Relaxed crystal structures

K8SrCaW4ReO20(AsO4) (P1), relaxed in HSE06:
{"group": "P1", "cell": {"a": 10.693, "b": 10.814, "c": 7.846, "alpha": 89.29, "beta": 88.66, "gamma": 121.08}, "sites": [["Sr", "1a", 0.3433, 0.6395, 0.0265], ["Ca", "1a", 0.6406, 0.3586, 0.9976], ["K", "1a", 0.3304, 0.6764, 0.4994], ["K", "1a", 0.6693, 0.3301, 0.5309], ["K", "1a", 0.2508, 0.9954, 0.2479], ["K", "1a", 0.0674, 0.2908, 0.3386], ["K", "1a", 0.7161, 0.7159, 0.2682], ["K", "1a", 0.7443, 0.0161, 0.7829], ["K", "1a", 0.9762, 0.7113, 0.7272], ["K", "1a", 0.2757, 0.2522, 0.7449], ["As", "1a", 0.4148, 0.3739, 0.2455], ["Re", "1a", 0.652, 0.0376, 0.2583], ["W", "1a", 0.9868, 0.6042, 0.244], ["W", "1a", 0.6002, 0.6397, 0.7617], ["W", "1a", 0.3701, 0.9786, 0.7686], ["W", "1a", 0.009, 0.3831, 0.8204], ["O", "1a", 0.3858, 0.5142, 0.2564], ["O", "1a", 0.5233, 0.8567, 0.2507], ["O", "1a", 0.1787, 0.6886, 0.1988], ["O", "1a", 0.6664, 0.5181, 0.7669], ["O", "1a", 0.4974, 0.1661, 0.7891], ["O", "1a", 0.8191, 0.3165, 0.8531], ["O", "1a", 0.5938, 0.4333, 0.2767], ["O", "1a", 0.5847, 0.1391, 0.1744], ["O", "1a", 0.9234, 0.44, 0.3583], ["O", "1a", 0.4076, 0.5495, 0.7447], ["O", "1a", 0.4407, 0.8738, 0.8548], ["O", "1a", 0.1016, 0.5559, 0.7187], ["O", "1a", 0.3964, 0.3107, 0.0455], ["O", "1a", 0.805, 0.0691, 0.1443], ["O", "1a", 0.885, 0.5729, 0.0566], ["O", "1a", 0.6358, 0.7349, 0.9529], ["O", "1a", 0.2054, 0.9375, 0.8756], ["O", "1a", 0.098, 0.4019, 0.0147], ["O", "1a", 0.2992, 0.2438, 0.3859], ["O", "1a", 0.6986, 0.0849, 0.465], ["O", "1a", 0.9627, 0.7248, 0.3715], ["O", "1a", 0.6874, 0.7702, 0.5954], ["O", "1a", 0.3357, 0.9375, 0.5515], ["O", "1a", 0.0246, 0.256, 0.6949]]}

K8SrCaW4ReO20(AsO4) (R3), relaxed in HSE06:
{"group": "R3", "cell": {"a": 6.021, "c": 65.943}, "sites": [["Sr", "3a", 0, 0, -0.005], ["Ca", "3a", 0, 0, 0.0515], ["K", "3a", 0, 0, 0.1157], ["K", "3a", 0, 0, 0.5519], ["K", "3a", 0, 0, 0.6213], ["K", "3a", 0, 0, 0.37], ["K", "3a", 0, 0, 0.7374], ["K", "3a", 0, 0, 0.4922], ["K", "3a", 0, 0, 0.1749], ["K", "3a", 0, 0, 0.9323], ["W", "3a", 0, 0, 0.3078], ["O", "3a", 0, 0, 0.3341], ["O", "9b", 0.3265, 0.1634, 0.2999], ["As", "3a", 0, 0, 0.6869], ["O", "3a", 0, 0, 0.6617], ["O", "9b", -0.307, -0.1534, 0.696], ["W", "3a", 0, 0, 0.4179], ["O", "3a", 0, 0, 0.444], ["O", "9b", 0.3165, 0.1575, 0.4073], ["W", "3a", 0, 0, 0.8016], ["O", "3a", 0, 0, 0.7745], ["O", "9b", -0.3113, -0.0937, 0.8106], ["W", "3a", 0, 0, 0.8661], ["O", "3a", 0, 0, 0.8933], ["O", "9b", 0.3109, 0.0915, 0.8572], ["Re", "3a", 0, 0, 0.246], ["O", "3a", 0, 0, 0.2202], ["O", "9b", -0.3101, -0.1543, 0.2551]]}

K8SrCaW4ReO20(AsO4) (P1), relaxed in HSE06:
{"group": "P1", "cell": {"a": 6.109, "b": 5.932, "c": 21.917, "alpha": 91.19, "beta": 82.09, "gamma": 119.92}, "sites": [["Sr", "1a", -0.0058, -0.0424, 0.9916], ["Ca", "1a", 0.9442, 1.0203, 0.1611], ["K", "1a", 0.8044, 0.9441, 0.3389], ["K", "1a", 0.8292, 0.4295, 0.654], ["K", "1a", 0.7303, 0.3799, 0.8672], ["K", "1a", 0.321, 0.6893, 0.107], ["K", "1a", 0.5761, 0.3629, 0.2206], ["K", "1a", -0.0118, 0.4787, 0.47], ["K", "1a", 0.6333, 0.8118, 0.5257], ["K", "1a", 0.1046, 0.0601, 0.7957], ["W", "1a", 0.37, 0.696, 0.9238], ["O", "1a", 0.2954, 0.7746, 0.9987], ["O", "1a", 0.7084, 0.8688, 0.9034], ["O", "1a", 0.2379, 0.3541, 0.9171], ["O", "1a", 0.2271, 0.8153, 0.8789], ["As", "1a", 0.6658, 0.3649, 0.0661], ["O", "1a", 0.6995, 0.4584, 0.9922], ["O", "1a", 0.3541, 0.1987, 0.0987], ["O", "1a", 0.8093, 0.6511, 0.1023], ["O", "1a", 0.8045, 0.1834, 0.0773], ["W", "1a", 0.2122, 0.6796, 0.2605], ["O", "1a", 0.1334, 0.5254, 0.3337], ["O", "1a", 0.5425, 0.8393, 0.2244], ["O", "1a", 1.0902, 0.3977, 0.2145], ["O", "1a", 1.0287, 0.8158, 0.2366], ["W", "1a", 0.3792, 0.1485, 0.3968], ["O", "1a", 0.364, 0.0503, 0.3175], ["O", "1a", 0.0707, 0.0594, 0.4343], ["O", "1a", 0.5878, 0.4843, 0.3991], ["O", "1a", 0.4991, -0.0166, 0.4341], ["W", "1a", 0.24, 0.1182, 0.5941], ["O", "1a", 0.2353, 0.1096, 0.6758], ["O", "1a", 0.557, 0.3303, 0.5584], ["O", "1a", 0.1373, 0.8022, 0.5682], ["O", "1a", 0.0362, 0.228, 0.5745], ["Re", "1a", 0.4663, 0.7449, 0.7362], ["O", "1a", 0.5579, 0.7554, 0.6588], ["O", "1a", 0.1383, 0.5886, 0.7538], ["O", "1a", 0.605, 0.0575, 0.7609], ["O", "1a", 0.5765, 0.5776, 0.7741]]}
